Relaxed structures: C2/c Y2MoO6(100) on Pnma GeS(001)

2 cells of Y2MoO6(100) on 3 of GeS(001), with [001] along [100]; the film is strained by −1.4% and −1.6% in the plane and +1.1% along its normal. The learned potential PET-MAD placed the film on the substrate, for up to three pairs of terminations. DFT then relaxed up to 6 Å on each side of the interface, with the rest of the substrate held and the rest of the film rigid, and the same atoms of each slab alone.

The interface (60 Ge, 24 Mo, 144 O, 60 S and 48 Y atoms), relaxed in r2SCAN+rVV10:
336
Lattice="0 10.5188 0 -10.8062 0 0 0 0 60.48" pbc="T T F"
Ge -8.098 0.469 6.905
Ge -4.496 0.469 6.905
Ge -0.894 0.469 6.905
S -9.899 1.477 8.175
S -6.296 1.477 8.175
S -2.694 1.477 8.175
S -8.102 8.924 8.188
S -4.5 8.924 8.188
S -0.898 8.924 8.188
Ge -9.907 3.919 8.663
Ge -6.305 3.919 8.663
Ge -2.703 3.919 8.663
Ge -9.903 9.251 9.784
Ge -6.301 9.251 9.784
Ge -2.699 9.251 9.784
S -8.106 3.632 10.241
S -4.504 3.632 10.241
S -0.902 3.632 10.241
S -9.904 6.888 10.366
S -6.302 6.888 10.366
S -2.7 6.888 10.366
Ge -8.098 1.262 10.971
Ge -4.496 1.262 10.971
Ge -0.894 1.262 10.971
Ge -8.101 6.58 11.959
Ge -4.499 6.58 11.959
Ge -0.897 6.58 11.959
S -9.898 1.608 12.558
S -6.296 1.608 12.558
S -2.693 1.608 12.558
S -8.105 8.924 12.666
S -4.503 8.924 12.666
S -0.9 8.924 12.666
Ge -9.906 3.96 13.215
Ge -6.304 3.96 13.215
Ge -2.702 3.96 13.215
Ge -9.906 9.219 14.261
Ge -6.304 9.219 14.261
Ge -2.702 9.219 14.261
S -8.105 3.664 14.81
S -4.503 3.664 14.81
S -0.9 3.664 14.81
S -9.906 6.854 14.871
S -6.304 6.854 14.871
S -2.702 6.854 14.871
Ge -8.105 1.299 15.42
Ge -4.503 1.299 15.42
Ge -0.9 1.299 15.42
Ge -8.105 6.559 16.466
Ge -4.503 6.559 16.466
Ge -0.9 6.559 16.466
S -9.906 1.595 17.015
S -6.304 1.595 17.015
S -2.702 1.595 17.015
S -8.105 8.924 17.076
S -4.503 8.924 17.076
S -0.9 8.924 17.076
Ge -9.906 3.96 17.624
Ge -6.304 3.96 17.624
Ge -2.702 3.96 17.624
Ge -9.906 9.219 18.671
Ge -6.304 9.219 18.671
Ge -2.702 9.219 18.671
S -8.105 3.664 19.219
S -4.503 3.664 19.219
S -0.9 3.664 19.219
S -9.906 6.854 19.28
S -6.304 6.854 19.28
S -2.702 6.854 19.28
Ge -8.105 1.299 19.829
Ge -4.503 1.299 19.829
Ge -0.9 1.299 19.829
Ge -8.105 6.559 20.875
Ge -4.503 6.559 20.875
Ge -0.9 6.559 20.875
S -9.906 1.595 21.424
S -6.304 1.595 21.424
S -2.702 1.595 21.424
S -8.105 8.924 21.485
S -4.503 8.924 21.485
S -0.9 8.924 21.485
Ge -9.906 3.96 22.034
Ge -6.304 3.96 22.034
Ge -2.702 3.96 22.034
Ge -9.906 9.219 23.08
Ge -6.304 9.219 23.08
Ge -2.702 9.219 23.08
S -8.092 3.648 23.633
S -4.5 3.659 23.613
S -0.917 3.655 23.632
S -6.331 6.877 23.698
S -2.697 6.863 23.659
S -9.872 6.872 23.75
Ge -8.079 1.293 24.314
Ge -4.499 1.303 24.29
Ge -0.93 1.293 24.283
Ge -8.069 6.539 25.33
Ge -0.917 6.518 25.26
Ge -4.503 6.551 25.267
S -9.936 1.568 25.842
S -4.479 8.992 25.802
S -6.249 1.614 25.91
S -2.732 1.583 25.945
S -0.898 8.939 25.888
S -8.11 8.909 26.052
Ge -9.838 3.94 26.295
Ge -2.795 3.916 26.54
Ge -6.307 3.941 26.62
Ge -2.713 9.216 27.389
Ge -6.207 9.256 27.509
Ge -9.969 9.065 27.648
S -2.707 6.751 27.675
S -10.016 6.64 27.84
S -8.158 3.388 27.91
S -0.886 3.644 27.9
S -6.195 6.878 27.977
S -4.47 3.848 28.616
Ge -0.99 5.737 28.998
Ge -4.385 6.157 29.188
Ge -8.183 5.569 29.26
O -9.538 4.579 30.515
O -6.373 0.195 30.69
O -8.499 1.928 30.667
O -0.591 2.695 30.722
O -6.755 5.17 30.748
O -8.476 6.998 30.707
O -0.663 8.152 30.676
O -9.273 9.752 30.685
Mo -7.466 1.129 31.747
Y -2.065 1.431 31.832
Mo -10.411 3.717 31.775
Y -4.949 4.073 31.757
Y -2.108 6.681 31.797
Mo -10.346 9.002 31.773
Y -4.957 9.326 31.82
Mo -7.45 6.323 32.005
O -6.495 2.495 32.534
O -0.571 5.06 32.548
O -6.45 7.762 32.543
O -0.487 10.389 32.538
O -3.679 2.603 32.698
O -3.343 10.48 32.721
O -3.392 5.228 32.775
O -3.66 7.871 32.771
O -8.535 0.368 33.04
O -9.279 2.985 32.994
O -9.239 8.201 33.02
O -8.661 5.54 33.093
O -0.98 2.473 33.283
O -6.091 5.149 33.257
O -0.972 7.718 33.256
O -6.012 10.333 33.299
Y -10.304 1.22 34.274
Y -4.691 1.285 34.272
Y -7.526 3.837 34.288
Y -2.346 3.919 34.285
Y -10.342 6.507 34.305
Y -4.682 6.556 34.292
Y -7.523 9.138 34.276
Y -2.329 9.156 34.277
O -6.072 2.622 35.428
O -0.967 5.241 35.439
O -6.083 7.88 35.438
O -0.951 10.504 35.431
O -8.602 2.117 35.554
O -9.234 4.736 35.568
O -8.609 7.378 35.566
O -9.235 10 35.561
O -3.317 2.541 35.682
O -3.723 5.173 35.695
O -3.315 7.801 35.693
O -3.716 10.431 35.681
O -6.54 0.075 35.987
O -0.498 2.684 35.982
O -6.548 5.325 35.977
O -0.51 7.948 35.984
Mo -7.402 1.466 36.711
Mo -10.439 4.082 36.704
Mo -7.402 6.726 36.711
Mo -10.439 9.342 36.704
Y -2.258 1.101 36.928
Y -4.779 3.731 36.926
Y -2.258 6.36 36.928
Y -4.779 8.991 36.926
O -0.319 0.028 37.879
O -6.681 2.664 37.884
O -0.319 5.287 37.879
O -6.681 7.924 37.884
O -8.393 0.655 37.975
O -9.451 3.277 37.971
O -8.393 5.915 37.975
O -9.451 8.536 37.971
O -4.05 1.971 38.43
O -2.985 4.603 38.431
O -4.05 7.231 38.43
O -2.985 9.862 38.431
O -1.312 2.599 38.524
O -5.755 5.216 38.522
O -1.312 7.858 38.524
O -5.755 10.475 38.522
Y -10.184 1.524 39.478
Y -7.663 4.153 39.476
Y -10.184 6.784 39.478
Y -7.663 9.413 39.476
Mo -5.041 1.16 39.691
Mo -2.002 3.8 39.704
Mo -5.041 6.419 39.691
Mo -2.002 9.059 39.704
O -5.898 2.541 40.467
O -1.131 5.193 40.459
O -5.898 7.8 40.467
O -1.131 10.452 40.459
O -9.121 0.097 40.688
O -8.72 2.723 40.688
O -9.121 5.356 40.688
O -8.72 7.982 40.688
O -3.85 0.533 40.865
O -3.198 3.148 40.864
O -3.85 5.792 40.865
O -3.198 8.408 40.864
O -0.673 2.628 40.958
O -6.365 5.248 40.962
O -0.673 7.888 40.958
O -6.365 10.507 40.962
Y -7.753 1.368 42.119
Y -2.065 1.376 42.116
Y -10.091 4.002 42.118
Y -4.977 3.993 42.116
Y -7.753 6.627 42.119
Y -2.065 6.635 42.116
Y -10.091 9.261 42.118
Y -4.977 9.252 42.116
O -0.678 0.122 43.271
O -6.369 2.746 43.275
O -0.678 5.381 43.271
O -6.369 8.005 43.275
O -3.843 2.216 43.374
O -3.191 4.833 43.369
O -3.843 7.475 43.374
O -3.191 10.092 43.369
O -8.724 0.014 43.549
O -9.125 2.647 43.548
O -8.724 5.273 43.549
O -9.125 7.907 43.548
O -5.912 0.18 43.776
O -1.142 2.828 43.769
O -5.912 5.439 43.776
O -1.142 8.088 43.769
Mo -5.036 1.566 44.536
Mo -1.999 4.209 44.543
Mo -5.036 6.825 44.536
Mo -1.999 9.469 44.543
Y -10.182 1.215 44.757
Y -7.662 3.844 44.76
Y -10.182 6.474 44.757
Y -7.662 9.103 44.76
O -1.278 0.148 45.715
O -5.722 2.771 45.71
O -1.278 5.407 45.715
O -5.722 8.03 45.71
O -4.048 0.76 45.802
O -2.99 3.398 45.807
O -4.048 6.019 45.802
O -2.99 8.658 45.807
O -8.388 2.087 46.262
O -9.453 4.714 46.261
O -8.388 7.346 46.262
O -9.453 9.974 46.261
O -6.716 0.082 46.356
O -0.351 2.699 46.354
O -6.716 5.342 46.356
O -0.351 7.959 46.354
Y -2.26 1.637 47.308
Y -4.781 4.267 47.31
Y -2.26 6.896 47.308
Y -4.781 9.527 47.31
Mo -7.405 1.283 47.536
Mo -10.444 3.902 47.523
Mo -7.405 6.543 47.536
Mo -10.444 9.162 47.523
O -0.495 0.025 48.299
O -6.534 2.676 48.29
O -0.495 5.284 48.299
O -6.534 7.936 48.29
O -3.325 0.2 48.551
O -3.712 2.832 48.552
O -3.325 5.459 48.551
O -3.712 8.091 48.552
O -8.608 0.629 48.683
O -9.237 3.252 48.67
O -8.608 5.888 48.683
O -9.237 8.511 48.67
O -6.078 0.125 48.807
O -0.963 2.738 48.812
O -6.078 5.384 48.807
O -0.963 7.998 48.812
Y -2.329 4.099 49.949
Y -2.329 9.358 49.949
Y -10.3 1.512 49.965
Y -4.703 1.471 49.95
Y -7.544 4.144 49.962
Y -4.703 6.731 49.95
Y -10.3 6.772 49.965
Y -7.544 9.404 49.962
O -1.012 0.32 50.92
O -6.018 2.958 50.913
O -1.012 5.58 50.92
O -6.018 8.217 50.913
O -8.544 2.38 51.227
O -9.295 5.009 51.23
O -8.544 7.639 51.227
O -9.295 10.269 51.23
O -3.689 0.186 51.539
O -3.341 2.815 51.539
O -3.689 5.446 51.539
O -3.341 8.075 51.539
O -6.537 0.286 51.743
O -0.49 2.908 51.743
O -6.537 5.546 51.743
O -0.49 8.167 51.743
Y -2.027 1.313 52.387
Y -5.004 3.947 52.384
Y -2.027 6.573 52.387
Y -5.004 9.206 52.384
Mo -7.52 1.62 52.543
Mo -10.32 4.246 52.544
Mo -7.52 6.88 52.543
Mo -10.32 9.505 52.544
O -8.542 0.782 53.611
O -6.387 2.551 53.571
O -9.296 3.408 53.609
O -0.647 5.173 53.577
O -8.542 6.041 53.611
O -6.387 7.811 53.571
O -9.296 8.667 53.609
O -0.647 10.432 53.577

The strained slab of C2/c Y2MoO6(100) alone (24 Mo, 144 O and 48 Y atoms), relaxed in r2SCAN+rVV10:
216
Lattice="0 10.5188 0 -10.8062 0 0 0 0 36" pbc="T T F"
O -8.532 1.955 6.511
O -9.328 4.585 6.513
O -8.531 7.215 6.512
O -9.329 9.845 6.513
O -6.391 0.215 6.573
O -0.662 2.845 6.575
O -6.391 5.475 6.574
O -0.663 8.104 6.575
Mo -7.518 1.148 7.605
Mo -10.341 3.776 7.606
Mo -7.518 6.407 7.605
Mo -10.342 9.036 7.606
Y -2.043 1.463 7.752
Y -5.01 4.094 7.751
Y -2.043 6.723 7.752
Y -5.01 9.354 7.751
O -6.542 2.494 8.399
O -0.511 5.122 8.402
O -6.542 7.754 8.399
O -0.511 10.381 8.402
O -3.691 2.6 8.597
O -3.362 5.229 8.597
O -3.691 7.859 8.597
O -3.362 10.489 8.597
O -8.562 0.371 8.896
O -9.297 2.999 8.896
O -8.562 5.631 8.896
O -9.297 8.258 8.896
O -1.018 2.449 9.227
O -6.035 5.081 9.225
O -1.018 7.708 9.227
O -6.035 10.341 9.225
Y -10.306 1.236 10.167
Y -4.706 1.305 10.177
Y -7.554 3.869 10.162
Y -2.349 3.932 10.176
Y -10.306 6.496 10.167
Y -4.706 6.564 10.177
Y -7.554 9.128 10.162
Y -2.349 9.192 10.176
O -6.089 2.639 11.316
O -0.964 5.257 11.32
O -6.089 7.899 11.316
O -0.964 10.516 11.32
O -8.615 2.132 11.446
O -9.243 4.757 11.441
O -8.615 7.392 11.446
O -9.243 10.016 11.441
O -3.328 2.561 11.576
O -3.725 5.192 11.574
O -3.328 7.82 11.576
O -3.725 10.452 11.574
O -6.551 0.087 11.884
O -0.506 2.7 11.887
O -6.551 5.346 11.884
O -0.506 7.959 11.887
Mo -7.409 1.485 12.601
Mo -10.446 4.101 12.594
Mo -7.409 6.745 12.601
Mo -10.446 9.361 12.594
Y -2.265 1.119 12.818
Y -4.786 3.75 12.815
Y -2.265 6.379 12.818
Y -4.786 9.009 12.815
O -0.326 0.047 13.768
O -6.688 2.683 13.773
O -0.326 5.306 13.768
O -6.688 7.943 13.773
O -8.4 0.674 13.864
O -9.458 3.295 13.86
O -8.4 5.933 13.864
O -9.458 8.555 13.86
O -4.056 1.99 14.319
O -2.992 4.622 14.32
O -4.056 7.25 14.319
O -2.992 9.881 14.32
O -1.319 2.618 14.413
O -5.761 5.235 14.411
O -1.319 7.877 14.413
O -5.761 10.494 14.411
Y -10.191 1.543 15.367
Y -7.67 4.172 15.365
Y -10.191 6.803 15.367
Y -7.67 9.431 15.365
Mo -5.048 1.179 15.58
Mo -2.009 3.819 15.594
Mo -5.048 6.438 15.58
Mo -2.009 9.078 15.594
O -1.137 5.211 16.348
O -1.137 10.471 16.348
O -5.905 2.56 16.356
O -5.905 7.819 16.356
O -9.128 0.116 16.577
O -8.727 2.741 16.577
O -9.128 5.375 16.577
O -8.727 8.001 16.577
O -3.857 0.551 16.755
O -0.68 2.647 16.848
O -3.205 3.167 16.753
O -3.857 5.811 16.755
O -0.68 7.907 16.848
O -3.205 8.427 16.753
O -6.372 0.007 16.852
O -6.372 5.267 16.852
Y -7.76 1.387 18.008
Y -2.072 1.394 18.005
Y -10.098 4.021 18.007
Y -4.984 4.012 18.006
Y -7.76 6.646 18.008
Y -2.072 6.654 18.005
Y -10.098 9.28 18.007
Y -4.984 9.271 18.006
O -0.685 0.141 19.161
O -6.376 2.765 19.164
O -0.685 5.4 19.161
O -6.376 8.024 19.164
O -3.85 2.235 19.264
O -3.198 4.851 19.259
O -3.85 7.494 19.264
O -3.198 10.111 19.259
O -8.731 0.033 19.438
O -9.132 2.666 19.437
O -8.731 5.292 19.438
O -9.132 7.925 19.437
O -5.919 0.199 19.665
O -1.149 2.847 19.659
O -5.919 5.458 19.665
O -1.149 8.106 19.659
Mo -5.043 1.585 20.425
Mo -2.006 4.228 20.433
Mo -5.043 6.844 20.425
Mo -2.006 9.487 20.433
Y -10.189 1.234 20.647
Y -7.668 3.862 20.65
Y -10.189 6.493 20.647
Y -7.668 9.122 20.65
O -1.285 0.167 21.605
O -5.729 2.789 21.6
O -1.285 5.426 21.605
O -5.729 8.049 21.6
O -4.055 0.779 21.692
O -2.997 3.417 21.696
O -4.055 6.038 21.692
O -2.997 8.676 21.696
O -6.722 0.101 22.245
O -8.395 2.105 22.152
O -0.358 2.718 22.243
O -9.46 4.733 22.151
O -6.722 5.361 22.245
O -8.395 7.365 22.152
O -0.358 7.977 22.243
O -9.46 9.992 22.151
Y -2.266 1.656 23.197
Y -4.788 4.286 23.199
Y -2.266 6.915 23.197
Y -4.788 9.545 23.199
Mo -7.412 1.302 23.425
Mo -10.451 3.921 23.412
Mo -7.412 6.562 23.425
Mo -10.451 9.181 23.412
O -0.502 0.043 24.188
O -6.541 2.695 24.18
O -0.502 5.303 24.188
O -6.541 7.954 24.18
O -3.331 0.218 24.441
O -3.718 2.851 24.441
O -3.331 5.478 24.441
O -3.718 8.11 24.441
O -8.615 0.648 24.573
O -9.243 3.271 24.559
O -8.615 5.907 24.573
O -9.243 8.53 24.559
O -6.085 0.144 24.697
O -0.97 2.757 24.701
O -6.085 5.403 24.697
O -0.97 8.017 24.701
Y -4.71 1.49 25.84
Y -2.336 4.118 25.838
Y -4.71 6.749 25.84
Y -2.336 9.377 25.838
Y -10.307 1.531 25.855
Y -7.551 4.163 25.851
Y -10.307 6.79 25.855
Y -7.551 9.422 25.851
O -1.019 0.339 26.81
O -6.025 2.977 26.802
O -1.019 5.598 26.81
O -6.025 8.236 26.802
O -8.55 2.399 27.116
O -9.302 5.028 27.119
O -8.55 7.658 27.116
O -9.302 10.287 27.119
O -3.696 0.205 27.429
O -3.348 2.834 27.428
O -3.696 5.465 27.429
O -3.348 8.093 27.428
O -6.544 0.305 27.632
O -0.497 2.926 27.633
O -6.544 5.565 27.632
O -0.497 8.186 27.633
Y -2.034 1.332 28.277
Y -5.011 3.966 28.273
Y -2.034 6.592 28.277
Y -5.011 9.225 28.273
Mo -7.527 1.639 28.433
Mo -10.327 4.265 28.433
Mo -7.527 6.899 28.433
Mo -10.327 9.524 28.433
O -8.549 0.801 29.5
O -6.394 2.57 29.461
O -9.302 3.426 29.499
O -0.653 5.191 29.466
O -8.549 6.06 29.5
O -6.394 7.83 29.461
O -9.302 8.686 29.499
O -0.653 10.451 29.466
